Relaxed structures from a DFT study of CoCp(CO)2 adsorbed on bare Ru(0001)

They can include metastable forms and reference structures, such as a clean host or a free molecule. Learned potentials proposed many of the starting structures, and made any amorphous part.

A slab (C7CoH5O2Ru64), relaxed in r2SCAN+rVV10 with the first 32 atoms held:
79
Lattice="10.788 0 0 -5.394 9.3427 0 0 0 27" pbc="T T F"
Ru 0 1.557 5
Ru 2.697 1.557 5
Ru 5.394 1.557 5
Ru 8.091 1.557 5
Ru -1.349 3.893 5
Ru 1.349 3.893 5
Ru 4.045 3.893 5
Ru 6.743 3.893 5
Ru -2.697 6.229 5
Ru 0 6.229 5
Ru 2.697 6.229 5
Ru 5.394 6.229 5
Ru -4.045 8.564 5
Ru -1.349 8.564 5
Ru 1.349 8.564 5
Ru 4.045 8.564 5
Ru 1.349 0.779 7.126
Ru 4.045 0.779 7.126
Ru 6.743 0.779 7.126
Ru 9.44 0.779 7.126
Ru 0 3.114 7.126
Ru 2.697 3.114 7.126
Ru 5.394 3.114 7.126
Ru 8.091 3.114 7.126
Ru -1.349 5.45 7.126
Ru 1.349 5.45 7.126
Ru 4.045 5.45 7.126
Ru 6.743 5.45 7.126
Ru -2.697 7.786 7.126
Ru 0 7.786 7.126
Ru 2.697 7.786 7.126
Ru 5.394 7.786 7.126
Ru -0.011 1.564 9.236
Ru 5.397 1.558 9.248
Ru 8.108 1.563 9.239
Ru -1.345 3.876 9.238
Ru 1.37 3.893 9.23
Ru -2.696 6.226 9.248
Ru 0.007 6.23 9.248
Ru 2.708 6.223 9.247
Ru 4.056 8.546 9.231
Ru -1.341 8.56 9.232
Ru 1.351 8.557 9.248
Ru 2.7 1.554 9.251
Ru 4.06 3.885 9.253
Ru 6.773 3.875 9.269
Ru 5.408 6.22 9.253
Ru -4.04 8.564 9.251
Ru 6.687 0.745 11.309
Ru 1.335 0.786 11.302
Ru 4.025 0.773 11.285
Ru 2.708 3.112 11.289
Ru 5.378 3.133 11.297
Ru 4.055 5.445 11.296
Ru -1.347 5.515 11.31
Ru 1.391 5.465 11.276
Ru 6.718 5.455 11.297
Ru 2.705 7.742 11.276
Ru -2.703 7.807 11.285
Ru 0.006 7.782 11.278
Ru 5.402 7.778 11.289
Ru 9.473 0.728 11.352
Ru 0.06 3.11 11.351
Ru 8.074 3.123 11.511
C 8.106 1.418 12.812
C -1.225 3.949 12.809
O 7.167 0.845 13.412
O -1.199 5.046 13.414
Co -1.103 2.194 13.511
H 1.399 0.903 14.03
C 0.524 1.339 14.495
H 4.5 8.96 14.629
H 1.084 3.492 14.701
C 10.112 0.654 14.838
C 0.369 2.702 14.877
C 9.226 1.593 15.449
C -0.918 2.852 15.476
H 8.22 1.384 15.774
H -1.343 3.78 15.825

A slab (C7CoH5O2Ru64), relaxed in r2SCAN+rVV10 with the first 32 atoms held:
79
Lattice="10.788 0 0 -5.394 9.3427 0 0 0 27" pbc="T T F"
Ru 0 1.557 5
Ru 2.697 1.557 5
Ru 5.394 1.557 5
Ru 8.091 1.557 5
Ru -1.349 3.893 5
Ru 1.349 3.893 5
Ru 4.045 3.893 5
Ru 6.743 3.893 5
Ru -2.697 6.229 5
Ru 0 6.229 5
Ru 2.697 6.229 5
Ru 5.394 6.229 5
Ru -4.045 8.564 5
Ru -1.349 8.564 5
Ru 1.349 8.564 5
Ru 4.045 8.564 5
Ru 1.349 0.779 7.126
Ru 4.045 0.779 7.126
Ru 6.743 0.779 7.126
Ru 9.44 0.779 7.126
Ru 0 3.114 7.126
Ru 2.697 3.114 7.126
Ru 5.394 3.114 7.126
Ru 8.091 3.114 7.126
Ru -1.349 5.45 7.126
Ru 1.349 5.45 7.126
Ru 4.045 5.45 7.126
Ru 6.743 5.45 7.126
Ru -2.697 7.786 7.126
Ru 0 7.786 7.126
Ru 2.697 7.786 7.126
Ru 5.394 7.786 7.126
Ru 0.003 1.558 9.248
Ru 2.714 1.563 9.239
Ru 5.383 1.564 9.236
Ru 4.049 3.876 9.238
Ru 6.764 3.893 9.23
Ru -2.686 6.223 9.247
Ru 2.697 6.226 9.248
Ru 5.401 6.23 9.247
Ru -1.338 8.546 9.23
Ru -4.043 8.557 9.248
Ru 4.053 8.56 9.232
Ru 8.094 1.553 9.251
Ru -1.334 3.885 9.253
Ru 1.379 3.876 9.27
Ru 0.014 6.22 9.253
Ru 1.353 8.563 9.25
Ru 1.293 0.745 11.31
Ru 6.729 0.786 11.302
Ru 9.418 0.774 11.285
Ru -0.016 3.133 11.297
Ru 8.102 3.111 11.289
Ru -1.339 5.445 11.296
Ru 1.325 5.455 11.297
Ru 4.047 5.515 11.309
Ru 6.785 5.465 11.276
Ru -2.688 7.742 11.276
Ru 0.008 7.777 11.289
Ru 2.691 7.807 11.285
Ru 5.4 7.782 11.278
Ru 4.079 0.729 11.351
Ru 5.455 3.11 11.352
Ru 2.68 3.124 11.511
C 2.711 1.421 12.81
C 4.174 3.949 12.811
O 1.773 0.85 13.415
O 4.201 5.049 13.412
Co 4.291 2.194 13.511
H 6.675 0.696 14.029
C 5.854 1.226 14.494
H 6.614 3.322 14.633
H -1.109 8.991 14.695
C 5.832 2.607 14.84
C 4.601 0.664 14.874
C 3.816 1.695 15.474
C 4.574 2.89 15.452
H 2.801 1.589 15.821
H 4.241 3.863 15.778

A slab (C7CoH5O2Ru64), relaxed in r2SCAN+rVV10 with the first 32 atoms held:
79
Lattice="10.788 0 0 -5.394 9.3427 0 0 0 27" pbc="T T F"
Ru 0 1.557 5
Ru 2.697 1.557 5
Ru 5.394 1.557 5
Ru 8.091 1.557 5
Ru -1.349 3.893 5
Ru 1.349 3.893 5
Ru 4.045 3.893 5
Ru 6.743 3.893 5
Ru -2.697 6.229 5
Ru 0 6.229 5
Ru 2.697 6.229 5
Ru 5.394 6.229 5
Ru -4.045 8.564 5
Ru -1.349 8.564 5
Ru 1.349 8.564 5
Ru 4.045 8.564 5
Ru 1.349 0.779 7.126
Ru 4.045 0.779 7.126
Ru 6.743 0.779 7.126
Ru 9.44 0.779 7.126
Ru 0 3.114 7.126
Ru 2.697 3.114 7.126
Ru 5.394 3.114 7.126
Ru 8.091 3.114 7.126
Ru -1.349 5.45 7.126
Ru 1.349 5.45 7.126
Ru 4.045 5.45 7.126
Ru 6.743 5.45 7.126
Ru -2.697 7.786 7.126
Ru 0 7.786 7.126
Ru 2.697 7.786 7.126
Ru 5.394 7.786 7.126
Ru 8.095 1.549 9.223
Ru 5.397 1.556 9.23
Ru -1.343 3.892 9.247
Ru 1.359 3.894 9.242
Ru -2.691 6.226 9.247
Ru 0.008 6.223 9.248
Ru 5.404 6.211 9.242
Ru -4.034 8.558 9.241
Ru -1.337 8.566 9.244
Ru 1.364 8.556 9.233
Ru 4.046 8.564 9.235
Ru 2.71 1.545 9.251
Ru 0.009 1.554 9.252
Ru 4.058 3.892 9.267
Ru 6.75 3.882 9.254
Ru 2.709 6.226 9.253
Ru 4.033 0.77 11.294
Ru 9.466 0.821 11.347
Ru 2.708 3.114 11.3
Ru 5.393 3.126 11.298
Ru 8.104 3.128 11.297
Ru 0.009 3.154 11.303
Ru 4.039 5.436 11.291
Ru 6.757 5.432 11.291
Ru -1.352 5.455 11.284
Ru 1.363 5.463 11.29
Ru 5.398 7.741 11.313
Ru -2.658 7.786 11.292
Ru -0.005 7.763 11.291
Ru 2.674 7.761 11.29
Ru 1.388 0.798 11.355
Ru 6.744 0.776 11.436
C 10.693 0.025 12.915
C 6.834 0.782 13.298
Co 0.035 1.76 13.354
O 5.311 8.245 13.438
H 0.046 4.585 13.981
C 0.057 3.583 14.382
O 6.907 0.794 14.452
H 2.243 3.115 14.507
H 8.671 3.109 14.623
C -1.086 2.813 14.747
C 1.222 2.812 14.683
C 0.796 1.577 15.248
C -0.63 1.577 15.286
H 1.437 0.762 15.547
H 9.529 0.765 15.615

A slab (C7CoH5O2Ru64), relaxed in r2SCAN+rVV10 with the first 32 atoms held:
79
Lattice="10.788 0 0 -5.394 9.3427 0 0 0 27" pbc="T T F"
Ru 0 1.557 5
Ru 2.697 1.557 5
Ru 5.394 1.557 5
Ru 8.091 1.557 5
Ru -1.349 3.893 5
Ru 1.349 3.893 5
Ru 4.045 3.893 5
Ru 6.743 3.893 5
Ru -2.697 6.229 5
Ru 0 6.229 5
Ru 2.697 6.229 5
Ru 5.394 6.229 5
Ru -4.045 8.564 5
Ru -1.349 8.564 5
Ru 1.349 8.564 5
Ru 4.045 8.564 5
Ru 1.349 0.779 7.126
Ru 4.045 0.779 7.126
Ru 6.743 0.779 7.126
Ru 9.44 0.779 7.126
Ru 0 3.114 7.126
Ru 2.697 3.114 7.126
Ru 5.394 3.114 7.126
Ru 8.091 3.114 7.126
Ru -1.349 5.45 7.126
Ru 1.349 5.45 7.126
Ru 4.045 5.45 7.126
Ru 6.743 5.45 7.126
Ru -2.697 7.786 7.126
Ru 0 7.786 7.126
Ru 2.697 7.786 7.126
Ru 5.394 7.786 7.126
Ru 0.003 1.55 9.247
Ru 5.403 1.561 9.218
Ru -1.336 3.884 9.248
Ru 1.35 3.891 9.238
Ru 4.061 3.889 9.246
Ru 6.738 3.877 9.229
Ru -2.69 6.22 9.222
Ru 0.009 6.228 9.233
Ru 2.706 6.222 9.243
Ru 5.401 6.225 9.231
Ru -1.351 8.567 9.247
Ru 4.043 8.568 9.243
Ru 2.707 1.54 9.254
Ru 8.104 1.551 9.264
Ru -4.029 8.558 9.255
Ru 1.358 8.566 9.255
Ru 1.342 0.833 11.326
Ru 6.744 0.768 11.292
Ru 9.432 0.782 11.294
Ru 0.012 3.107 11.284
Ru 2.695 3.132 11.288
Ru 5.376 3.105 11.287
Ru 8.09 3.128 11.302
Ru -1.314 5.432 11.3
Ru 4.03 5.421 11.284
Ru 6.746 5.402 11.324
Ru 1.348 5.452 11.281
Ru 0.035 7.78 11.296
Ru 2.674 7.782 11.285
Ru 5.348 7.791 11.318
Ru 4.047 0.784 11.36
Ru -2.67 7.774 11.499
C 6.717 6.87 12.912
C -2.458 9.264 12.879
Co -2.611 5.892 13.355
O 5.75 7.435 13.442
O 2.784 0.125 14.034
H -0.04 4.792 14.038
H 8.557 3.246 14.329
C -0.996 5.115 14.422
C -2.155 4.293 14.587
C -1.318 6.425 14.88
H -0.668 7.286 14.851
C 7.605 5.098 15.158
C -2.664 6.412 15.341
H 6.596 4.778 15.366
H -3.212 7.27 15.699

A slab (C7CoH5O2Ru64), relaxed in r2SCAN+rVV10 with the first 32 atoms held:
79
Lattice="10.788 0 0 -5.394 9.3427 0 0 0 27" pbc="T T F"
Ru 0 1.557 5
Ru 2.697 1.557 5
Ru 5.394 1.557 5
Ru 8.091 1.557 5
Ru -1.349 3.893 5
Ru 1.349 3.893 5
Ru 4.045 3.893 5
Ru 6.743 3.893 5
Ru -2.697 6.229 5
Ru 0 6.229 5
Ru 2.697 6.229 5
Ru 5.394 6.229 5
Ru -4.045 8.564 5
Ru -1.349 8.564 5
Ru 1.349 8.564 5
Ru 4.045 8.564 5
Ru 1.349 0.779 7.126
Ru 4.045 0.779 7.126
Ru 6.743 0.779 7.126
Ru 9.44 0.779 7.126
Ru 0 3.114 7.126
Ru 2.697 3.114 7.126
Ru 5.394 3.114 7.126
Ru 8.091 3.114 7.126
Ru -1.349 5.45 7.126
Ru 1.349 5.45 7.126
Ru 4.045 5.45 7.126
Ru 6.743 5.45 7.126
Ru -2.697 7.786 7.126
Ru 0 7.786 7.126
Ru 2.697 7.786 7.126
Ru 5.394 7.786 7.126
Ru 0.007 1.554 9.242
Ru 8.102 1.552 9.235
Ru -1.344 3.883 9.243
Ru 1.358 3.893 9.242
Ru 6.735 3.899 9.216
Ru 0.015 6.222 9.248
Ru 2.702 6.221 9.232
Ru 5.399 6.228 9.247
Ru 1.356 8.565 9.236
Ru 4.056 8.554 9.22
Ru 2.708 1.553 9.255
Ru 5.405 1.553 9.258
Ru 4.054 3.888 9.261
Ru -2.686 6.222 9.25
Ru -4.033 8.556 9.262
Ru -1.339 8.556 9.251
Ru 1.393 0.757 11.319
Ru 4.072 0.776 11.293
Ru 6.742 0.781 11.299
Ru 9.422 0.79 11.349
Ru 2.733 3.132 11.29
Ru 5.396 3.112 11.283
Ru 8.098 3.107 11.295
Ru 1.343 5.425 11.298
Ru 4.057 5.428 11.294
Ru -1.333 5.45 11.304
Ru 6.738 5.458 11.282
Ru 5.416 7.744 11.284
Ru -2.683 7.761 11.293
Ru -0.012 7.786 11.294
Ru -0.015 3.156 11.367
Ru 2.705 7.778 11.435
C -0.072 1.608 12.876
C 2.743 7.823 13.299
O 0.909 1.036 13.4
Co 9.2 2.443 13.385
H 6.725 3.768 14.033
C 7.607 3.29 14.434
O 2.763 7.865 14.455
H 6.994 1.143 14.593
H -1.728 4.982 14.612
C 7.743 1.905 14.747
C -1.952 3.936 14.76
C 9.045 1.701 15.289
C -1.068 2.954 15.298
H 9.46 0.75 15.586
H -0.047 3.123 15.604

A slab (C7CoH5O2Ru64), relaxed in rev-vdW-DF2 with the first 32 atoms held:
79
Lattice="10.8452 0 0 -5.4226 9.3922 0 0 0 27.1431" pbc="T T F"
Ru 0 1.565 5.026
Ru 2.711 1.565 5.026
Ru 5.423 1.565 5.026
Ru 8.134 1.565 5.026
Ru -1.356 3.914 5.026
Ru 1.356 3.914 5.026
Ru 4.066 3.914 5.026
Ru 6.779 3.914 5.026
Ru -2.711 6.262 5.026
Ru 0 6.262 5.026
Ru 2.711 6.262 5.026
Ru 5.423 6.262 5.026
Ru -4.066 8.609 5.026
Ru -1.356 8.609 5.026
Ru 1.356 8.609 5.026
Ru 4.066 8.609 5.026
Ru 1.356 0.783 7.164
Ru 4.066 0.783 7.164
Ru 6.779 0.783 7.164
Ru 9.49 0.783 7.164
Ru 0 3.131 7.164
Ru 2.711 3.131 7.164
Ru 5.423 3.131 7.164
Ru 8.134 3.131 7.164
Ru -1.356 5.479 7.164
Ru 1.356 5.479 7.164
Ru 4.066 5.479 7.164
Ru 6.779 5.479 7.164
Ru -2.711 7.827 7.164
Ru 0 7.827 7.164
Ru 2.711 7.827 7.164
Ru 5.423 7.827 7.164
Ru 0 1.567 9.296
Ru 2.728 1.571 9.288
Ru 5.409 1.573 9.286
Ru 8.136 1.562 9.298
Ru -1.343 3.905 9.3
Ru 1.384 3.897 9.317
Ru 4.07 3.896 9.288
Ru 6.798 3.914 9.279
Ru -2.704 6.257 9.293
Ru 0.014 6.254 9.3
Ru 2.71 6.26 9.296
Ru 5.428 6.264 9.296
Ru -4.066 8.603 9.296
Ru -1.347 8.592 9.279
Ru 1.359 8.609 9.298
Ru 4.073 8.607 9.281
Ru 9.466 0.777 11.347
Ru 8.143 3.129 11.349
Ru 6.82 5.494 11.337
Ru -2.703 7.784 11.337
Ru 0.006 7.819 11.349
Ru 2.705 7.85 11.347
Ru 5.426 7.825 11.34
Ru 1.296 0.75 11.369
Ru 4.099 0.731 11.414
Ru 6.764 0.791 11.36
Ru 5.484 3.129 11.415
Ru -0.017 3.151 11.359
Ru -1.348 5.475 11.355
Ru 1.33 5.483 11.359
Ru 4.066 5.546 11.369
Ru 2.694 3.141 11.569
C 2.719 1.433 12.875
C 4.189 3.971 12.876
O 1.771 0.867 13.484
O 4.206 5.077 13.482
Co 4.31 2.206 13.575
H 6.721 0.721 14.114
C 5.885 1.246 14.575
H 6.629 3.36 14.728
H -1.098 9.034 14.769
C 4.631 0.67 14.948
C 5.846 2.631 14.926
C 4.577 2.901 15.535
C 3.83 1.694 15.55
H 2.808 1.574 15.899
H 4.232 3.875 15.87

A slab (C7CoH5O2Ru64), relaxed in vdW-DF2 with the first 32 atoms held:
79
Lattice="11.1785 0 0 -5.5893 9.6809 0 0 0 27.9774" pbc="T T F"
Ru 0 1.613 5.181
Ru 2.795 1.613 5.181
Ru 5.589 1.613 5.181
Ru 8.384 1.613 5.181
Ru -1.398 4.034 5.181
Ru 1.398 4.034 5.181
Ru 4.191 4.034 5.181
Ru 6.987 4.034 5.181
Ru -2.795 6.455 5.181
Ru 0 6.455 5.181
Ru 2.795 6.455 5.181
Ru 5.589 6.455 5.181
Ru -4.191 8.874 5.181
Ru -1.398 8.874 5.181
Ru 1.398 8.874 5.181
Ru 4.191 8.874 5.181
Ru 1.398 0.807 7.384
Ru 4.191 0.807 7.384
Ru 6.987 0.807 7.384
Ru 9.782 0.807 7.384
Ru 0 3.227 7.384
Ru 2.795 3.227 7.384
Ru 5.589 3.227 7.384
Ru 8.384 3.227 7.384
Ru -1.398 5.647 7.384
Ru 1.398 5.647 7.384
Ru 4.191 5.647 7.384
Ru 6.987 5.647 7.384
Ru -2.795 8.068 7.384
Ru 0 8.068 7.384
Ru 2.795 8.068 7.384
Ru 5.589 8.068 7.384
Ru -0.002 1.615 9.581
Ru 2.815 1.621 9.575
Ru 5.571 1.624 9.571
Ru 8.386 1.611 9.582
Ru -1.384 4.026 9.585
Ru 1.43 4.015 9.606
Ru 4.196 4.013 9.574
Ru 7.005 4.034 9.566
Ru -2.787 6.45 9.576
Ru 0.014 6.447 9.585
Ru 2.792 6.455 9.58
Ru 5.595 6.458 9.579
Ru -4.193 8.868 9.58
Ru -1.388 8.859 9.566
Ru 1.4 8.874 9.581
Ru 4.197 8.871 9.563
Ru 1.332 0.773 11.706
Ru 6.976 0.813 11.699
Ru 9.757 0.801 11.692
Ru -0.018 3.249 11.703
Ru 8.39 3.222 11.695
Ru -1.388 5.642 11.7
Ru 1.37 5.652 11.703
Ru 4.188 5.72 11.705
Ru 7.032 5.667 11.679
Ru -2.788 8.019 11.679
Ru 0.007 8.065 11.695
Ru 2.788 8.091 11.691
Ru 5.592 8.066 11.683
Ru 4.229 0.75 11.783
Ru 5.658 3.225 11.784
Ru 2.772 3.24 11.929
C 2.854 1.473 13.305
C 4.354 4.053 13.305
O 1.896 0.919 13.892
O 4.354 5.161 13.889
Co 4.446 2.273 14.043
H 6.816 0.684 14.731
C 6.011 1.25 15.174
H 6.848 3.323 15.295
H -1.203 9.408 15.413
C 6.034 2.644 15.488
C 4.73 0.739 15.552
C 3.97 1.815 16.123
C 4.772 2.987 16.082
H 4.475 3.974 16.395
H 2.954 1.748 16.477

A slab (C7CoH5O2Ru64), relaxed in rev-vdW-DF2 with the first 32 atoms held:
79
Lattice="10.8452 0 0 -5.4226 9.3922 0 0 0 27.1431" pbc="T T F"
Ru 0 1.565 5.026
Ru 2.711 1.565 5.026
Ru 5.423 1.565 5.026
Ru 8.134 1.565 5.026
Ru -1.356 3.914 5.026
Ru 1.356 3.914 5.026
Ru 4.066 3.914 5.026
Ru 6.779 3.914 5.026
Ru -2.711 6.262 5.026
Ru 0 6.262 5.026
Ru 2.711 6.262 5.026
Ru 5.423 6.262 5.026
Ru -4.066 8.609 5.026
Ru -1.356 8.609 5.026
Ru 1.356 8.609 5.026
Ru 4.066 8.609 5.026
Ru 1.356 0.783 7.164
Ru 4.066 0.783 7.164
Ru 6.779 0.783 7.164
Ru 9.49 0.783 7.164
Ru 0 3.131 7.164
Ru 2.711 3.131 7.164
Ru 5.423 3.131 7.164
Ru 8.134 3.131 7.164
Ru -1.356 5.479 7.164
Ru 1.356 5.479 7.164
Ru 4.066 5.479 7.164
Ru 6.779 5.479 7.164
Ru -2.711 7.827 7.164
Ru 0 7.827 7.164
Ru 2.711 7.827 7.164
Ru 5.423 7.827 7.164
Ru 0.006 1.561 9.298
Ru 2.725 1.554 9.299
Ru 5.423 1.565 9.279
Ru 8.139 1.559 9.272
Ru -1.353 3.912 9.293
Ru 1.365 3.915 9.289
Ru 4.078 3.912 9.314
Ru 6.785 3.904 9.3
Ru 5.432 6.245 9.291
Ru -2.706 6.26 9.294
Ru 0.007 6.258 9.295
Ru 2.723 6.261 9.3
Ru -4.056 8.602 9.29
Ru -1.346 8.612 9.29
Ru 1.372 8.602 9.282
Ru 4.066 8.612 9.287
Ru -1.356 5.482 11.345
Ru 1.369 5.494 11.35
Ru 1.401 0.798 11.407
Ru 4.057 0.773 11.356
Ru 9.52 0.828 11.419
Ru 2.722 3.13 11.361
Ru 5.422 3.142 11.359
Ru 8.147 3.148 11.358
Ru 0.011 3.173 11.363
Ru 4.061 5.465 11.352
Ru 6.794 5.462 11.352
Ru -2.673 7.827 11.353
Ru -0.005 7.805 11.352
Ru 2.688 7.8 11.353
Ru 5.427 7.779 11.374
Ru 6.782 0.781 11.485
C 10.73 0.026 12.976
C 6.883 0.787 13.36
Co 0.093 1.77 13.417
O 5.323 8.292 13.51
H 0.137 4.601 14.086
O 6.962 0.799 14.521
H 2.368 3.119 14.503
C 0.165 3.588 14.479
C 1.347 2.809 14.716
H 8.838 3.114 14.817
C -0.964 2.813 14.889
C 0.944 1.562 15.285
C -0.483 1.565 15.391
H 1.603 0.739 15.548
H 9.744 0.745 15.745

A slab (C7CoH5O2Ru64), relaxed in vdW-DF2 with the first 32 atoms held:
79
Lattice="11.1785 0 0 -5.5893 9.6809 0 0 0 27.9774" pbc="T T F"
Ru 0 1.613 5.181
Ru 2.795 1.613 5.181
Ru 5.589 1.613 5.181
Ru 8.384 1.613 5.181
Ru -1.398 4.034 5.181
Ru 1.398 4.034 5.181
Ru 4.191 4.034 5.181
Ru 6.987 4.034 5.181
Ru -2.795 6.455 5.181
Ru 0 6.455 5.181
Ru 2.795 6.455 5.181
Ru 5.589 6.455 5.181
Ru -4.191 8.874 5.181
Ru -1.398 8.874 5.181
Ru 1.398 8.874 5.181
Ru 4.191 8.874 5.181
Ru 1.398 0.807 7.384
Ru 4.191 0.807 7.384
Ru 6.987 0.807 7.384
Ru 9.782 0.807 7.384
Ru 0 3.227 7.384
Ru 2.795 3.227 7.384
Ru 5.589 3.227 7.384
Ru 8.384 3.227 7.384
Ru -1.398 5.647 7.384
Ru 1.398 5.647 7.384
Ru 4.191 5.647 7.384
Ru 6.987 5.647 7.384
Ru -2.795 8.068 7.384
Ru 0 8.068 7.384
Ru 2.795 8.068 7.384
Ru 5.589 8.068 7.384
Ru 0.008 1.607 9.586
Ru 2.805 1.602 9.591
Ru 5.594 1.611 9.564
Ru 8.385 1.604 9.558
Ru -1.394 4.033 9.579
Ru 1.406 4.037 9.573
Ru 4.205 4.035 9.597
Ru 6.993 4.024 9.584
Ru 0.007 6.449 9.58
Ru 5.6 6.439 9.578
Ru -2.789 6.453 9.578
Ru 2.805 6.453 9.584
Ru -4.182 8.87 9.581
Ru -1.388 8.878 9.573
Ru 1.413 8.873 9.566
Ru 4.189 8.879 9.57
Ru 4.18 0.796 11.7
Ru 2.812 3.236 11.701
Ru 5.588 3.24 11.7
Ru 8.394 3.246 11.698
Ru 0.01 3.263 11.714
Ru -1.397 5.649 11.691
Ru 4.186 5.633 11.696
Ru 7.003 5.633 11.697
Ru 1.409 5.661 11.694
Ru -0.007 8.046 11.695
Ru 2.764 8.039 11.691
Ru 5.59 8.007 11.712
Ru -2.759 8.07 11.698
Ru 1.461 0.834 11.757
Ru 9.818 0.861 11.782
Ru 6.988 0.804 11.889
C 10.901 0.06 13.441
C 7.068 0.83 13.797
Co 0.056 1.82 13.854
O 5.358 8.617 13.949
H 0.092 4.678 14.631
O 7.147 0.859 14.959
H 2.333 3.219 15.01
C 0.133 3.673 15.016
C 1.326 2.9 15.229
C -0.983 2.889 15.443
H 9.158 3.179 15.398
C 0.944 1.647 15.801
C -0.483 1.639 15.929
H 1.609 0.839 16.062
H 10.095 0.822 16.296
